Relaxed surfaces of PtCu7 (Fm-3m)

Miller indices refer to the conventional cell with roughly a = 7.4 Å. A slab's termination, or an adsorbate's site, needn't be the most stable one. Unless it was free, the lattice is the bulk crystal's, which may come from another functional.

A (111) slab (21 Cu and 3 Pt atoms), relaxed in r2SCAN with the first 8 atoms held:
24
Lattice="5.1442 0 0 -2.5721 4.455 0 0 0 24.7206" pbc="T T F"
Cu 0 1.485 11.31
Cu 2.572 1.485 11.31
Cu -1.286 3.713 11.31
Cu 1.286 3.713 11.31
Cu 1.286 0.743 13.41
Cu 3.858 0.743 13.41
Pt 0 2.97 13.41
Cu 2.572 2.97 13.41
Cu 1.316 0.76 7.129
Cu 3.828 0.76 7.129
Cu 2.572 2.935 7.129
Cu 0 2.97 7.177
Pt 0 0 9.203
Cu 2.572 0.005 9.223
Cu 1.291 2.225 9.223
Cu 3.853 2.225 9.223
Cu 0 0 15.5
Cu -1.281 2.23 15.507
Cu 1.281 2.23 15.507
Cu 0 4.449 15.507
Cu 0 1.484 17.578
Pt 2.572 1.485 17.569
Cu -1.287 3.713 17.578
Cu 1.287 3.713 17.578

A (100) slab (21 Cu and 3 Pt atoms), relaxed in r2SCAN with the first 8 atoms held:
24
Lattice="5.1442 0 0 0 5.1442 0 0 0 23.3138" pbc="T T F"
Cu 0 0 10.748
Cu 2.572 0 10.748
Cu 0 2.572 10.748
Pt 2.572 2.572 10.748
Cu 1.286 1.286 12.566
Cu 3.858 1.286 12.566
Cu 1.286 3.858 12.566
Cu 3.858 3.858 12.566
Pt 0 0 7.133
Cu 2.572 0 7.149
Cu 0 2.572 7.149
Cu 2.572 2.572 7.202
Cu 1.285 1.285 8.918
Cu 3.86 1.285 8.918
Cu 1.285 3.86 8.918
Cu 3.86 3.86 8.918
Pt 0 0 14.416
Cu 2.572 0 14.385
Cu 0 2.572 14.385
Cu 2.572 2.572 14.365
Cu 1.328 1.328 16.137
Cu 3.816 1.328 16.137
Cu 1.328 3.816 16.137
Cu 3.816 3.816 16.137

A (331) slab (49 Cu and 7 Pt atoms), relaxed in r2SCAN with the first 24 atoms held:
56
Lattice="5.1442 0 0 2.5721 11.2116 0 0 0 25.0686" pbc="T T F"
Cu 1.286 2.655 10.448
Cu 3.858 2.655 10.448
Cu 2.572 8.261 10.448
Pt 5.144 8.261 10.448
Cu 2.572 4.721 11.283
Cu 5.144 4.721 11.283
Cu 3.858 10.326 11.283
Cu 6.43 10.326 11.283
Cu 2.572 1.18 12.117
Pt 5.144 1.18 12.117
Cu 3.858 6.786 12.117
Cu 6.43 6.786 12.117
Cu 1.286 3.245 12.952
Cu 3.858 3.245 12.952
Cu 2.572 8.851 12.952
Cu 5.144 8.851 12.952
Pt 2.572 5.311 13.786
Cu 5.144 5.311 13.786
Cu 3.858 10.917 13.786
Cu 6.43 10.917 13.786
Cu 2.572 1.77 14.621
Cu 5.144 1.77 14.621
Cu 3.858 7.376 14.621
Cu 6.43 7.376 14.621
Cu 2.572 0.009 7.245
Pt 5.144 0.004 7.203
Cu 3.885 5.684 7.247
Cu 6.404 5.684 7.247
Cu 1.289 2.042 7.977
Cu 3.855 2.042 7.977
Cu 2.572 7.657 7.994
Cu 5.144 7.657 7.952
Pt 2.572 4.096 8.735
Cu 5.144 4.091 8.738
Cu 3.859 9.691 8.743
Cu 6.43 9.691 8.743
Cu 5.144 0.572 9.633
Cu 3.862 6.169 9.641
Cu 6.426 6.169 9.641
Cu 2.572 0.574 9.652
Cu 1.291 3.843 15.437
Cu 3.853 3.843 15.437
Cu 2.572 9.444 15.406
Pt 5.144 9.455 15.457
Cu 1.293 0.347 16.342
Cu 3.852 0.347 16.342
Cu 5.144 5.942 16.292
Cu 2.572 5.957 16.325
Cu 2.572 2.401 17.127
Pt 5.144 2.408 17.111
Cu 3.841 7.924 17.116
Cu 6.447 7.924 17.116
Cu 1.305 4.488 17.809
Cu 3.839 4.488 17.809
Cu 2.572 9.979 17.759
Cu 5.144 9.986 17.872

A (311) slab (35 Cu and 5 Pt atoms), relaxed in r2SCAN with the first 16 atoms held:
40
Lattice="5.1442 0 0 -2.5721 8.5307 0 0 0 24.0908" pbc="T T F"
Cu 0 3.878 10.4
Pt 2.572 3.878 10.4
Cu -1.286 8.143 10.4
Cu 1.286 8.143 10.4
Cu 1.286 1.939 11.497
Cu 3.858 1.939 11.497
Cu 0 6.204 11.497
Cu 2.572 6.204 11.497
Pt 0 0 12.594
Cu 2.572 0 12.594
Cu -1.286 4.265 12.594
Cu 1.286 4.265 12.594
Cu 0 2.327 13.691
Cu 2.572 2.327 13.691
Cu -1.286 6.592 13.691
Cu 1.286 6.592 13.691
Cu 1.251 1.19 7.266
Cu 3.893 1.19 7.266
Cu 0 5.367 7.263
Cu 2.572 5.388 7.307
Cu 1.258 3.465 8.17
Cu 3.887 3.465 8.17
Pt 0 7.752 8.164
Cu 2.572 7.75 8.181
Cu 0 1.573 9.343
Cu 2.572 1.56 9.315
Cu -1.276 5.838 9.329
Cu 1.276 5.838 9.329
Cu 1.281 0.38 14.779
Cu 3.863 0.38 14.779
Pt 0 4.636 14.796
Cu 2.572 4.63 14.779
Cu 1.288 2.717 15.924
Cu 3.856 2.717 15.924
Cu 0 6.998 15.913
Cu 2.572 7.016 15.897
Cu 0 0.789 16.883
Pt 2.572 0.772 16.91
Cu -1.333 5.113 16.869
Cu 1.333 5.113 16.869
